Relaxed structures: I4/mmm MoSi2(001) on Fm-3m TaN(100)

1 cell of MoSi2(001) on 1 of TaN(100), with [010] along [011]; the film is strained by −3.0% and −3.0% in the plane and +1.6% along its normal. The learned potential PET-MAD placed the film on the substrate, for up to three pairs of terminations. DFT then relaxed up to 6 Å on each side of the interface, with the rest of the substrate held and the rest of the film rigid, and the same atoms of each slab alone.

The strained slab of I4/mmm MoSi2(001) alone (3 Mo and 6 Si atoms), relaxed in r2SCAN+rVV10:
9
Lattice="3.1032 0 0 0 3.1032 0 0 0 24" pbc="T T F"
Si 1.588 1.505 6.821
Mo 0.036 3.057 8.068
Si 1.587 1.505 9.358
Si 0.033 3.058 10.682
Mo 1.584 1.506 12
Si 0.033 3.058 13.298
Si 1.586 1.505 14.621
Mo 0.034 3.057 15.871
Si 1.588 1.505 17.18
